Relaxed structures from a DFT study of N at the coincidence interface of Cu(111) with Ti-terminated TiN(111)

They can include metastable forms and reference structures, such as a clean host or a free molecule. Learned potentials proposed many of the starting structures, and made any amorphous part.

A periodic cell (Cu84N28Ti36), relaxed in r2SCAN with the first 30 atoms held:
148
Lattice="7.5849 4.3791 0 -7.5849 4.3791 0 0 0 24.2582" pbc="T T T"
N 0.834 1.48 19.421
N -1.695 2.94 19.379
N 3.362 2.94 19.379
N -4.223 4.399 19.422
N 0.834 4.399 19.422
N 5.89 4.399 19.422
N -1.695 5.859 19.421
N 3.362 5.859 19.421
N 0.834 7.319 19.379
Ti -2.522 1.507 20.564
Ti 2.535 1.507 20.564
Ti -0.041 2.94 20.564
Ti 5.016 2.94 20.564
Ti -2.522 4.372 20.564
Ti 2.535 4.372 20.564
Ti 0.006 5.886 20.564
Ti 2.488 7.319 20.564
Ti 0.006 8.751 20.564
Cu -0.501 0.865 22.843
Cu -4.088 2.943 22.843
Cu -1.695 2.94 22.771
Cu 0.969 2.943 22.843
Cu 3.362 2.94 22.771
Cu -5.552 5.01 22.843
Cu -0.495 5.01 22.843
Cu 4.561 5.01 22.843
Cu -3.029 5.244 22.843
Cu 2.027 5.244 22.843
Cu -1.56 7.322 22.843
Cu 0.834 7.319 22.771
Cu -2.934 2.187 0.647
Cu -0.419 2.239 0.648
Cu 2.122 2.186 0.646
Cu -6.78 4.39 0.648
Cu -1.724 4.391 0.646
Cu 3.334 4.392 0.648
Cu 5.892 4.399 0.649
Cu -2.949 6.619 0.647
Cu -0.408 6.565 0.647
Cu 2.108 6.619 0.646
Cu -4.221 4.399 0.653
Cu 0.835 4.399 0.651
Cu -1.685 1.478 2.706
Cu 0.838 1.475 2.701
Cu -5.487 3.672 2.708
Cu -2.959 3.664 2.708
Cu -0.431 3.673 2.704
Cu 2.097 3.663 2.704
Cu 4.627 3.675 2.706
Cu -4.216 5.859 2.707
Cu -1.695 5.856 2.701
Cu 0.841 5.859 2.703
Cu 3.366 5.859 2.7
Cu -0.434 8.042 2.707
Cu -0.423 0.745 4.764
Cu -4.218 2.941 4.766
Cu -1.689 2.939 4.76
Cu 0.837 2.937 4.755
Cu 3.366 2.942 4.759
Cu -5.479 5.126 4.765
Cu -2.957 5.127 4.766
Cu -0.426 5.13 4.754
Cu 2.104 5.129 4.755
Cu 4.634 5.133 4.763
Cu -1.695 7.317 4.764
Cu 0.836 7.317 4.76
Cu -2.949 2.222 6.823
Cu -0.423 2.201 6.814
Cu 2.101 2.213 6.81
Cu -6.735 4.391 6.822
Cu -4.215 4.398 6.844
Cu -1.682 4.4 6.81
Cu 0.841 4.399 6.809
Cu 3.376 4.404 6.814
Cu 5.898 4.398 6.825
Cu -2.963 6.585 6.823
Cu -0.431 6.592 6.814
Cu 2.104 6.584 6.81
Cu -1.71 1.485 8.879
Cu 0.844 1.455 8.863
Cu -5.467 3.625 8.895
Cu -0.415 3.634 8.861
Cu 4.64 3.645 8.88
Cu -2.92 3.7 8.895
Cu 2.131 3.693 8.861
Cu -4.258 5.87 8.894
Cu -1.708 5.868 8.863
Cu 0.81 5.869 8.861
Cu 3.39 5.871 8.865
Cu -0.406 8.064 8.88
Cu 0.977 2.834 10.873
Cu -0.58 5.063 10.87
Cu 2.132 5.297 10.874
Cu -0.487 0.846 10.958
Cu -1.719 2.91 11.032
Cu 3.411 2.924 11.033
Cu -4.099 2.954 10.974
Cu -5.521 5.021 10.97
Cu 4.589 5.02 10.957
Cu -3.019 5.22 10.97
Cu -1.567 7.329 10.96
Cu 0.836 7.36 11.034
N 0.838 4.399 12.075
Ti -0.02 2.981 13.249
Ti 0.041 5.847 13.249
Ti -2.514 1.506 13.262
Ti 2.552 1.474 13.282
Ti 5.016 2.94 13.263
Ti -5.075 2.963 13.284
Ti -2.551 4.371 13.282
Ti 2.491 4.36 13.251
Ti 0.008 8.743 13.261
N -0.849 1.462 14.416
N -3.383 2.928 14.432
N 1.67 2.93 14.433
N -5.911 4.406 14.431
N -0.851 4.408 14.432
N 4.22 4.405 14.415
N -3.368 5.856 14.432
N 1.689 5.852 14.434
N -0.864 7.323 14.415
Ti 0.831 1.474 15.644
Ti 5.893 4.397 15.641
Ti -1.694 5.864 15.644
Ti 3.371 5.855 15.644
Ti -1.695 2.931 15.654
Ti 3.372 2.939 15.655
Ti -4.22 4.397 15.654
Ti 0.836 4.397 15.66
Ti 0.83 7.323 15.654
N -0.009 0.019 16.916
N -2.536 1.478 16.916
N 2.519 1.481 16.917
N -5.066 2.935 16.917
N -0.009 2.937 16.919
N 5.049 2.939 16.916
N -2.533 4.398 16.917
N 2.522 4.398 16.919
N -0.008 5.859 16.919
Ti -0.85 1.475 18.186
Ti -3.385 2.939 18.186
Ti 1.671 2.939 18.187
Ti -5.906 4.403 18.186
Ti -0.849 4.403 18.187
Ti 4.207 4.403 18.185
Ti -3.378 5.854 18.185
Ti 1.679 5.854 18.187
Ti -0.857 7.318 18.186

A periodic cell (Cu84N28Ti36), relaxed in r2SCAN with the first 30 atoms held:
148
Lattice="7.5849 4.3791 0 -7.5849 4.3791 0 0 0 24.2582" pbc="T T T"
N 0.834 1.48 19.421
N -1.695 2.94 19.379
N 3.362 2.94 19.379
N -4.223 4.399 19.422
N 0.834 4.399 19.422
N 5.89 4.399 19.422
N -1.695 5.859 19.421
N 3.362 5.859 19.421
N 0.834 7.319 19.379
Ti -2.522 1.507 20.564
Ti 2.535 1.507 20.564
Ti -0.041 2.94 20.564
Ti 5.016 2.94 20.564
Ti -2.522 4.372 20.564
Ti 2.535 4.372 20.564
Ti 0.006 5.886 20.564
Ti 2.488 7.319 20.564
Ti 0.006 8.751 20.564
Cu -0.501 0.865 22.843
Cu -4.088 2.943 22.843
Cu -1.695 2.94 22.771
Cu 0.969 2.943 22.843
Cu 3.362 2.94 22.771
Cu -5.552 5.01 22.843
Cu -0.495 5.01 22.843
Cu 4.561 5.01 22.843
Cu -3.029 5.244 22.843
Cu 2.027 5.244 22.843
Cu -1.56 7.322 22.843
Cu 0.834 7.319 22.771
Cu -2.936 2.186 0.645
Cu -0.42 2.24 0.645
Cu 2.123 2.187 0.645
Cu -6.78 4.39 0.646
Cu -1.724 4.39 0.648
Cu 3.334 4.391 0.646
Cu -2.948 6.619 0.647
Cu -0.406 6.565 0.647
Cu 2.108 6.617 0.646
Cu -4.221 4.399 0.65
Cu 0.835 4.399 0.65
Cu 5.892 4.399 0.65
Cu -1.688 1.48 2.704
Cu 0.836 1.478 2.694
Cu -5.488 3.671 2.704
Cu -2.962 3.663 2.707
Cu -0.431 3.673 2.704
Cu 2.098 3.663 2.704
Cu 4.627 3.674 2.707
Cu -4.214 5.858 2.703
Cu -1.692 5.856 2.7
Cu 0.842 5.857 2.707
Cu 3.365 5.856 2.697
Cu -0.433 8.041 2.704
Cu -0.425 0.748 4.753
Cu -4.223 2.936 4.762
Cu -1.691 2.943 4.757
Cu 0.838 2.938 4.754
Cu 3.37 2.939 4.758
Cu -5.482 5.129 4.753
Cu -2.955 5.127 4.762
Cu -0.424 5.128 4.762
Cu 2.106 5.125 4.762
Cu 4.632 5.133 4.761
Cu -1.69 7.317 4.763
Cu 0.836 7.315 4.757
Cu -2.958 2.221 6.817
Cu -0.428 2.206 6.804
Cu 2.105 2.215 6.804
Cu -6.74 4.395 6.804
Cu -4.22 4.4 6.819
Cu -1.685 4.4 6.819
Cu 0.841 4.394 6.819
Cu 3.384 4.398 6.818
Cu 5.901 4.401 6.819
Cu -2.952 6.585 6.82
Cu -0.426 6.589 6.82
Cu 2.097 6.576 6.818
Cu 0.842 1.479 8.841
Cu -1.731 1.497 8.865
Cu -5.474 3.622 8.866
Cu -0.427 3.638 8.87
Cu 4.658 3.643 8.886
Cu -2.942 3.702 8.886
Cu 2.143 3.697 8.866
Cu 0.809 5.85 8.886
Cu -4.237 5.878 8.871
Cu -1.686 5.858 8.879
Cu 3.37 5.859 8.868
Cu -0.396 8.057 8.87
Cu -0.563 0.818 10.868
Cu 0.972 3.028 10.871
Cu -5.465 4.972 10.868
Cu -4.106 2.922 10.966
Cu -1.726 2.959 11.03
Cu 3.407 2.963 11.031
Cu -0.496 5.023 10.959
Cu 4.566 5.043 10.962
Cu -3 5.247 10.961
Cu 2.07 5.232 10.964
Cu -1.559 7.304 10.963
Cu 0.844 7.273 11.031
N 0.841 1.479 12.091
Ti 0.039 0.027 13.252
Ti -2.553 1.503 13.281
Ti 2.49 1.511 13.254
Ti -0.021 2.893 13.252
Ti 5.016 2.93 13.263
Ti -2.512 4.369 13.262
Ti 2.552 4.399 13.282
Ti 0.005 5.89 13.261
Ti 2.51 7.287 13.282
N -0.853 1.467 14.434
N -3.383 2.946 14.432
N 1.671 2.944 14.435
N -5.896 4.4 14.435
N -0.849 4.413 14.416
N 4.217 4.397 14.43
N -3.364 5.847 14.419
N 1.673 5.848 14.431
N -0.864 7.31 14.418
Ti -4.214 4.399 15.645
Ti 0.83 4.403 15.644
Ti 5.891 4.392 15.644
Ti -1.692 5.857 15.643
Ti 0.836 1.478 15.662
Ti -1.695 2.946 15.655
Ti 3.372 2.937 15.655
Ti 3.364 5.857 15.654
Ti 0.831 7.311 15.655
N -0.009 0.017 16.92
N -2.533 1.479 16.917
N 2.523 1.479 16.92
N -5.066 2.941 16.917
N -0.009 2.94 16.92
N 5.049 2.939 16.917
N -2.536 4.399 16.917
N 2.518 4.395 16.917
N -0.008 5.858 16.917
Ti -0.85 1.474 18.188
Ti -3.385 2.939 18.186
Ti 1.671 2.939 18.187
Ti -5.906 4.403 18.188
Ti -0.849 4.403 18.187
Ti 4.207 4.403 18.186
Ti -3.378 5.854 18.186
Ti 1.679 5.854 18.186
Ti -0.857 7.318 18.186

A periodic cell (Cu83N28Ti36), relaxed in r2SCAN with the first 30 atoms held:
147
Lattice="7.5849 4.3791 0 -7.5849 4.3791 0 0 0 24.2582" pbc="T T T"
N 0.834 1.48 19.421
N -1.695 2.94 19.379
N 3.362 2.94 19.379
N -4.223 4.399 19.422
N 0.834 4.399 19.422
N 5.89 4.399 19.422
N -1.695 5.859 19.421
N 3.362 5.859 19.421
N 0.834 7.319 19.379
Ti -2.522 1.507 20.564
Ti 2.535 1.507 20.564
Ti -0.041 2.94 20.564
Ti 5.016 2.94 20.564
Ti -2.522 4.372 20.564
Ti 2.535 4.372 20.564
Ti 0.006 5.886 20.564
Ti 2.488 7.319 20.564
Ti 0.006 8.751 20.564
Cu -0.501 0.865 22.843
Cu -4.088 2.943 22.843
Cu -1.695 2.94 22.771
Cu 0.969 2.943 22.843
Cu 3.362 2.94 22.771
Cu -5.552 5.01 22.843
Cu -0.495 5.01 22.843
Cu 4.561 5.01 22.843
Cu -3.029 5.244 22.843
Cu 2.027 5.244 22.843
Cu -1.56 7.322 22.843
Cu 0.834 7.319 22.771
Cu -2.962 2.2 0.656
Cu 2.093 2.2 0.658
Cu -0.447 2.252 0.656
Cu -6.807 4.406 0.652
Cu -4.248 4.413 0.66
Cu -1.749 4.405 0.651
Cu 0.809 4.412 0.66
Cu 3.306 4.405 0.653
Cu 5.865 4.412 0.657
Cu -2.978 6.632 0.654
Cu -0.436 6.58 0.657
Cu 2.08 6.633 0.652
Cu -1.737 1.503 2.721
Cu 0.785 1.503 2.719
Cu -5.539 3.701 2.719
Cu -3.009 3.69 2.718
Cu -0.481 3.698 2.72
Cu 2.046 3.69 2.724
Cu 4.573 3.699 2.719
Cu -4.268 5.885 2.723
Cu -1.744 5.881 2.712
Cu 0.791 5.885 2.718
Cu 3.312 5.884 2.712
Cu -0.485 8.07 2.719
Cu -0.501 0.785 4.788
Cu -4.294 2.979 4.775
Cu -1.763 2.975 4.78
Cu 0.763 2.976 4.786
Cu 3.29 2.977 4.788
Cu -5.555 5.168 4.789
Cu -3.03 5.165 4.777
Cu -0.497 5.169 4.776
Cu 2.027 5.168 4.782
Cu 4.553 5.167 4.779
Cu -1.77 7.354 4.777
Cu 0.761 7.359 4.775
Cu -0.522 2.25 6.85
Cu -3.052 2.264 6.839
Cu 0.743 4.448 6.849
Cu 3.27 4.449 6.846
Cu 5.789 4.444 6.846
Cu -6.835 4.45 6.846
Cu -1.778 4.452 6.824
Cu -3.056 6.627 6.848
Cu -0.527 6.647 6.836
Cu 2.003 6.644 6.832
Cu 2.001 2.262 6.858
Cu -4.309 4.447 6.857
Cu -1.829 1.535 8.905
Cu 0.713 1.554 8.936
Cu -5.593 3.716 8.915
Cu -0.54 3.688 8.893
Cu 1.983 3.733 8.928
Cu 4.505 3.69 8.91
Cu -3.032 3.756 8.899
Cu -4.376 5.919 8.927
Cu -1.81 5.912 8.898
Cu 0.693 5.926 8.889
Cu 3.259 5.928 8.885
Cu -0.519 8.138 8.896
Cu -4.258 3.058 10.947
Cu -0.667 5.058 10.925
Cu 2.002 5.351 10.888
Cu -1.666 7.37 10.946
Cu -0.627 0.914 10.996
Cu -1.887 2.955 11.034
Cu 3.201 2.972 11.041
Cu 4.433 5.065 10.978
Cu -5.724 5.179 11.001
Cu -3.152 5.292 11.015
Cu 0.739 7.432 11.041
N 0.832 4.401 12.07
Ti 0.033 2.971 13.108
Ti 2.496 4.37 13.244
Ti 0.055 5.852 13.245
Ti -2.491 1.498 13.261
Ti 5.014 2.933 13.255
Ti -5.065 2.955 13.289
Ti -7.569 4.373 13.262
Ti -2.525 4.37 13.283
Ti -5.005 5.839 13.299
N -0.833 1.468 14.406
N -3.367 2.924 14.423
N 1.68 2.924 14.408
N -5.901 4.398 14.433
N -0.829 4.389 14.41
N 4.225 4.404 14.411
N -3.351 5.849 14.441
N 1.697 5.851 14.434
N -0.861 7.321 14.41
Ti 0.837 1.474 15.63
Ti -1.679 2.923 15.638
Ti 0.839 4.386 15.639
Ti 5.897 4.386 15.639
Ti -1.685 5.865 15.642
Ti 3.381 5.854 15.644
Ti 3.382 2.938 15.651
Ti -4.208 4.391 15.656
Ti 0.837 7.32 15.655
N -0.004 0.019 16.913
N -2.529 1.478 16.912
N 2.523 1.48 16.913
N -5.062 2.933 16.916
N -0.003 2.934 16.912
N 5.054 2.935 16.914
N -2.523 4.393 16.913
N 2.525 4.395 16.914
N -0.002 5.854 16.914
Ti -0.847 1.475 18.181
Ti -3.382 2.938 18.184
Ti 1.673 2.938 18.184
Ti -5.904 4.402 18.184
Ti -0.846 4.401 18.182
Ti 4.21 4.401 18.183
Ti -3.375 5.854 18.183
Ti 1.681 5.852 18.185
Ti -0.855 7.317 18.185

A periodic cell (Cu84N28Ti36), relaxed in r2SCAN with the first 30 atoms held:
148
Lattice="7.5849 4.3791 0 -7.5849 4.3791 0 0 0 24.2582" pbc="T T T"
N 0.834 1.48 19.421
N -1.695 2.94 19.379
N 3.362 2.94 19.379
N -4.223 4.399 19.422
N 0.834 4.399 19.422
N 5.89 4.399 19.422
N -1.695 5.859 19.421
N 3.362 5.859 19.421
N 0.834 7.319 19.379
Ti -2.522 1.507 20.564
Ti 2.535 1.507 20.564
Ti -0.041 2.94 20.564
Ti 5.016 2.94 20.564
Ti -2.522 4.372 20.564
Ti 2.535 4.372 20.564
Ti 0.006 5.886 20.564
Ti 2.488 7.319 20.564
Ti 0.006 8.751 20.564
Cu -0.501 0.865 22.843
Cu -4.088 2.943 22.843
Cu -1.695 2.94 22.771
Cu 0.969 2.943 22.843
Cu 3.362 2.94 22.771
Cu -5.552 5.01 22.843
Cu -0.495 5.01 22.843
Cu 4.561 5.01 22.843
Cu -3.029 5.244 22.843
Cu 2.027 5.244 22.843
Cu -1.56 7.322 22.843
Cu 0.834 7.319 22.771
Cu -2.957 2.256 0.649
Cu -0.447 2.308 0.64
Cu 2.098 2.256 0.648
Cu -6.805 4.463 0.646
Cu -4.245 4.468 0.649
Cu -1.748 4.463 0.644
Cu 0.811 4.468 0.646
Cu 3.309 4.464 0.645
Cu 5.868 4.467 0.648
Cu -0.43 6.636 0.648
Cu -2.976 6.689 0.637
Cu 2.083 6.689 0.639
Cu -1.732 1.605 2.705
Cu 0.789 1.608 2.696
Cu -5.532 3.806 2.701
Cu -3.006 3.793 2.7
Cu -0.478 3.803 2.696
Cu 2.048 3.796 2.698
Cu 4.579 3.804 2.697
Cu -4.262 5.99 2.701
Cu -1.741 5.989 2.689
Cu 0.798 5.989 2.697
Cu 3.32 5.989 2.697
Cu -0.477 8.173 2.704
Cu -1.758 3.127 4.747
Cu 3.29 3.136 4.746
Cu -3.026 5.319 4.747
Cu -0.493 5.321 4.741
Cu -0.491 0.934 4.761
Cu -4.282 3.131 4.755
Cu 0.766 3.128 4.751
Cu -5.55 5.322 4.761
Cu 2.036 5.321 4.752
Cu 4.564 5.316 4.762
Cu -1.762 7.508 4.751
Cu 0.773 7.51 4.751
Cu -3.034 2.461 6.812
Cu -0.519 2.453 6.803
Cu 2.006 2.467 6.816
Cu -6.827 4.649 6.822
Cu -4.304 4.649 6.82
Cu 0.756 4.648 6.799
Cu 5.812 4.637 6.83
Cu -1.777 4.653 6.784
Cu 3.278 4.658 6.817
Cu -3.069 6.847 6.784
Cu -0.51 6.842 6.793
Cu 2.022 6.845 6.8
Cu -0.531 3.964 8.827
Cu -1.853 6.207 8.785
Cu 0.75 6.168 8.834
Cu -1.806 1.759 8.881
Cu 0.705 1.797 8.867
Cu -5.583 3.959 8.882
Cu -3.03 3.998 8.863
Cu 2.018 3.995 8.886
Cu 4.507 3.962 8.871
Cu -4.361 6.158 8.878
Cu 3.258 6.19 8.862
Cu -0.497 8.349 8.893
Cu -0.671 5.599 10.711
Cu -1.84 3.185 10.936
Cu -4.251 3.382 10.949
Cu 0.827 3.351 10.92
Cu 5.827 3.393 10.948
Cu -5.734 5.422 10.919
Cu 4.408 5.434 10.926
Cu -0.578 1.136 11.018
Cu 3.257 3.261 11.038
Cu -3.152 5.572 10.984
Cu 1.994 5.57 10.989
Cu 0.75 7.624 11.044
N -0.665 4.27 12.068
Ti 0.007 5.786 13.228
Ti -2.491 1.457 13.285
Ti -0.027 2.908 13.297
Ti -2.456 4.368 13.256
Ti 2.548 4.367 13.283
Ti -5.01 5.854 13.252
Ti -2.541 7.274 13.272
Ti 2.508 7.258 13.254
Ti -0.002 8.741 13.273
N -3.364 2.914 14.405
N 1.694 2.914 14.424
N -5.888 4.376 14.394
N 4.224 4.376 14.413
N -3.356 5.826 14.436
N 1.688 5.822 14.438
N -0.848 7.282 14.415
N -0.845 1.435 14.463
N -0.835 4.373 14.556
Ti 0.851 1.456 15.64
Ti -4.208 4.37 15.624
Ti 3.379 5.843 15.644
Ti 0.844 7.293 15.632
Ti -1.698 2.898 15.679
Ti 3.373 2.918 15.651
Ti 0.865 4.378 15.67
Ti 5.897 4.369 15.652
Ti -1.69 5.854 15.665
N 0 0.003 16.915
N -2.532 1.463 16.926
N 2.528 1.462 16.913
N -5.06 2.927 16.911
N 0.001 2.92 16.926
N 5.054 2.923 16.926
N -2.535 4.384 16.921
N 2.53 4.385 16.923
N 0.001 5.849 16.922
Ti -0.845 1.467 18.192
Ti -3.385 2.934 18.191
Ti 1.675 2.931 18.194
Ti -5.902 4.396 18.185
Ti -0.846 4.396 18.19
Ti 4.21 4.397 18.184
Ti -3.377 5.848 18.187
Ti 1.681 5.851 18.188
Ti -0.851 7.313 18.192

A periodic cell (Cu83N28Ti36), relaxed in r2SCAN with the first 30 atoms held:
147
Lattice="7.5849 4.3791 0 -7.5849 4.3791 0 0 0 24.2582" pbc="T T T"
N 0.834 1.48 19.421
N -1.695 2.94 19.379
N 3.362 2.94 19.379
N -4.223 4.399 19.422
N 0.834 4.399 19.422
N 5.89 4.399 19.422
N -1.695 5.859 19.421
N 3.362 5.859 19.421
N 0.834 7.319 19.379
Ti -2.522 1.507 20.564
Ti 2.535 1.507 20.564
Ti -0.041 2.94 20.564
Ti 5.016 2.94 20.564
Ti -2.522 4.372 20.564
Ti 2.535 4.372 20.564
Ti 0.006 5.886 20.564
Ti 2.488 7.319 20.564
Ti 0.006 8.751 20.564
Cu -0.501 0.865 22.843
Cu -4.088 2.943 22.843
Cu -1.695 2.94 22.771
Cu 0.969 2.943 22.843
Cu 3.362 2.94 22.771
Cu -5.552 5.01 22.843
Cu -0.495 5.01 22.843
Cu 4.561 5.01 22.843
Cu -3.029 5.244 22.843
Cu 2.027 5.244 22.843
Cu -1.56 7.322 22.843
Cu 0.834 7.319 22.771
Cu -2.934 2.185 0.654
Cu -0.42 2.24 0.654
Cu 2.119 2.188 0.655
Cu -6.778 4.39 0.662
Cu -4.225 4.398 0.661
Cu -1.725 4.391 0.655
Cu 0.836 4.403 0.661
Cu 3.336 4.392 0.656
Cu 5.894 4.396 0.661
Cu -2.949 6.616 0.655
Cu -0.407 6.568 0.661
Cu 2.107 6.617 0.662
Cu -1.681 1.475 2.717
Cu 0.835 1.48 2.719
Cu -5.492 3.67 2.738
Cu -2.968 3.659 2.718
Cu -0.431 3.68 2.717
Cu 2.098 3.67 2.72
Cu 4.63 3.667 2.72
Cu -4.223 5.857 2.72
Cu -1.695 5.854 2.718
Cu 0.841 5.863 2.737
Cu 3.367 5.856 2.719
Cu -0.428 8.039 2.738
Cu -0.416 0.739 4.797
Cu -4.233 2.931 4.799
Cu -1.692 2.938 4.758
Cu 3.364 2.939 4.772
Cu 0.836 2.954 4.771
Cu -5.496 5.127 4.796
Cu -2.97 5.118 4.771
Cu -0.425 5.141 4.796
Cu 2.107 5.139 4.796
Cu 4.645 5.12 4.77
Cu -1.685 7.305 4.796
Cu 0.837 7.318 4.84
Cu -2.953 2.21 6.807
Cu -0.426 2.208 6.807
Cu 2.089 2.228 6.823
Cu -1.688 4.398 6.807
Cu 3.392 4.402 6.822
Cu -2.962 6.566 6.822
Cu -6.735 4.389 6.937
Cu -4.243 4.39 6.856
Cu 0.846 4.425 6.854
Cu 5.917 4.378 6.855
Cu -0.421 6.601 6.936
Cu 2.09 6.584 6.937
Cu -1.731 1.478 8.844
Cu -0.401 3.631 8.845
Cu -2.93 3.706 8.846
Cu 0.812 1.533 8.892
Cu 4.658 3.585 8.871
Cu 2.162 3.733 8.871
Cu -1.721 5.806 8.892
Cu -4.301 5.878 8.87
Cu 3.43 5.856 8.893
Cu -5.422 3.631 9.114
Cu 0.78 5.828 9.11
Cu -0.421 8.116 9.111
Cu -0.638 1.665 10.979
Cu -3.323 2.664 10.982
Cu 3.365 2.94 11.04
Cu 1.081 3.443 10.999
Cu -1.116 4.484 10.98
Cu 4.948 4.662 11
Cu -3.516 5.088 11
Cu -5.961 5.215 11.036
Cu 2.417 5.493 11.036
Cu -1.527 6.859 11.036
Cu 0.839 7.316 11.133
N -1.691 2.937 12.067
Ti -5.091 2.956 13.21
Ti 0.025 5.872 13.209
Ti -0.009 8.741 13.209
Ti -2.502 1.516 13.273
Ti 2.535 1.497 13.264
Ti -0.056 2.946 13.274
Ti 5.027 2.937 13.262
Ti -2.519 4.349 13.272
Ti 2.533 4.376 13.264
N -0.844 1.469 14.433
N -3.388 2.936 14.434
N 1.686 2.936 14.423
N -5.913 4.406 14.396
N -0.846 4.406 14.434
N 4.202 4.391 14.423
N -3.381 5.864 14.423
N 1.69 5.857 14.396
N -0.855 7.306 14.396
Ti 0.837 1.473 15.634
Ti -4.227 4.398 15.639
Ti 0.839 4.404 15.639
Ti 5.896 4.392 15.64
Ti -1.69 5.861 15.633
Ti 3.359 5.859 15.635
Ti 0.836 7.317 15.618
Ti -1.693 2.938 15.67
Ti 3.364 2.937 15.654
N -0.007 0.017 16.907
N -2.538 1.474 16.915
N 2.519 1.478 16.912
N -5.067 2.939 16.907
N -0.004 2.939 16.915
N 5.05 2.937 16.912
N -2.539 4.401 16.915
N 2.52 4.4 16.912
N -0.006 5.86 16.907
Ti -0.849 1.474 18.186
Ti -3.386 2.938 18.185
Ti 1.671 2.938 18.184
Ti -5.907 4.402 18.179
Ti -0.849 4.404 18.185
Ti 4.207 4.403 18.184
Ti -3.377 5.853 18.185
Ti 1.679 5.855 18.18
Ti -0.856 7.318 18.18

A slab (Cu84N28Ti36, net moment 2.5 μB), relaxed in r2SCAN with the first 30 atoms held:
148
Lattice="7.5849 4.3791 0 -7.5849 4.3791 0 0 0 34.93" pbc="T T F"
N -1.696 2.94 12.618
N 3.361 2.94 12.618
N 0.833 7.319 12.618
N 0.833 1.48 12.66
N -4.224 4.399 12.66
N 0.833 4.399 12.66
N 5.889 4.399 12.66
N -1.696 5.859 12.66
N 3.361 5.859 12.66
Ti -2.523 1.507 13.802
Ti 2.534 1.507 13.802
Ti -0.041 2.94 13.802
Ti 5.015 2.94 13.802
Ti -2.523 4.372 13.802
Ti 2.534 4.372 13.802
Ti 0.006 5.886 13.802
Ti 2.487 7.319 13.802
Ti 0.006 8.751 13.802
Cu -1.696 2.94 16.009
Cu 3.361 2.94 16.009
Cu 0.833 7.319 16.009
Cu -0.502 0.866 16.082
Cu -4.089 2.943 16.082
Cu 0.968 2.943 16.082
Cu -5.553 5.011 16.082
Cu -0.496 5.011 16.082
Cu 4.561 5.011 16.082
Cu -3.03 5.244 16.082
Cu 2.026 5.245 16.082
Cu -1.56 7.322 16.082
N 0.833 4.399 5.358
Ti 0.024 3 6.409
Ti 2.449 4.399 6.409
Ti 0.025 5.799 6.409
Ti 0 0.02 6.519
Ti -2.544 1.489 6.519
Ti 2.526 1.466 6.527
Ti 5.041 2.93 6.519
Ti -5.059 2.954 6.528
Ti -2.554 4.399 6.528
N -0.858 1.471 7.639
N 4.214 4.399 7.639
N -0.858 7.327 7.639
N -3.381 2.939 7.672
N 1.674 2.942 7.656
N -5.91 4.399 7.672
N -0.85 4.399 7.656
N -3.381 5.86 7.672
N 1.674 5.856 7.656
Ti 0.819 1.478 8.876
Ti -1.691 2.927 8.88
Ti 3.37 2.95 8.88
Ti -4.224 4.399 8.898
Ti 0.833 4.399 8.87
Ti 5.889 4.399 8.882
Ti 3.37 5.848 8.876
Ti -1.69 5.872 8.876
Ti 0.819 7.321 8.88
N 2.516 1.485 10.149
N -5.07 2.935 10.149
N -2.533 4.399 10.149
N -0.009 0.02 10.15
N -2.538 1.481 10.15
N -0.011 2.94 10.151
N 5.045 2.939 10.15
N 2.519 4.399 10.151
N -0.01 5.859 10.151
Ti -0.851 1.476 11.423
Ti -3.386 2.939 11.424
Ti 1.671 2.94 11.42
Ti -5.908 4.404 11.424
Ti -0.85 4.404 11.42
Ti 4.206 4.404 11.423
Ti -3.378 5.856 11.424
Ti 1.677 5.855 11.42
Ti -0.858 7.319 11.423
Cu -2.936 2.19 18.154
Cu -0.421 2.241 18.154
Cu 2.12 2.189 18.154
Cu -6.779 4.393 18.155
Cu -4.222 4.401 18.158
Cu -1.723 4.393 18.155
Cu 0.835 4.401 18.159
Cu 3.334 4.393 18.154
Cu 5.891 4.401 18.158
Cu -2.949 6.62 18.154
Cu -0.408 6.569 18.154
Cu 2.108 6.62 18.154
Cu -1.688 1.482 20.222
Cu 0.836 1.48 20.215
Cu -5.488 3.675 20.222
Cu -2.961 3.667 20.223
Cu -0.431 3.675 20.222
Cu 2.095 3.667 20.223
Cu 4.625 3.675 20.222
Cu -4.216 5.861 20.222
Cu -1.693 5.859 20.215
Cu 0.841 5.861 20.222
Cu 3.364 5.859 20.215
Cu -0.433 8.046 20.223
Cu -0.429 0.751 22.286
Cu -4.223 2.94 22.286
Cu -1.694 2.941 22.286
Cu 0.834 2.94 22.286
Cu 3.363 2.941 22.285
Cu -5.486 5.132 22.285
Cu -2.957 5.131 22.286
Cu -0.43 5.132 22.285
Cu 2.1 5.13 22.286
Cu 4.627 5.131 22.285
Cu -1.694 7.319 22.286
Cu 0.834 7.32 22.286
Cu -2.956 2.213 24.352
Cu -0.427 2.212 24.352
Cu 2.101 2.213 24.351
Cu -6.748 4.402 24.352
Cu -4.22 4.402 24.351
Cu -1.691 4.402 24.351
Cu 0.837 4.402 24.351
Cu 3.365 4.402 24.351
Cu 5.893 4.402 24.351
Cu -2.956 6.592 24.352
Cu -0.427 6.592 24.351
Cu 2.101 6.592 24.352
Cu -1.688 1.485 26.411
Cu 0.84 1.484 26.41
Cu -5.481 3.674 26.411
Cu -2.953 3.675 26.411
Cu -0.424 3.674 26.411
Cu 2.104 3.675 26.411
Cu 4.632 3.674 26.411
Cu -4.217 5.864 26.411
Cu -1.688 5.863 26.41
Cu 0.84 5.864 26.411
Cu 3.369 5.863 26.41
Cu -0.425 8.054 26.411
Cu -0.425 0.755 28.452
Cu -4.217 2.944 28.452
Cu -1.689 2.944 28.453
Cu 0.839 2.944 28.452
Cu 3.368 2.944 28.453
Cu -5.481 5.134 28.452
Cu -2.953 5.134 28.452
Cu -0.425 5.134 28.453
Cu 2.104 5.134 28.452
Cu 4.632 5.134 28.453
Cu -1.689 7.323 28.452
Cu 0.839 7.324 28.453
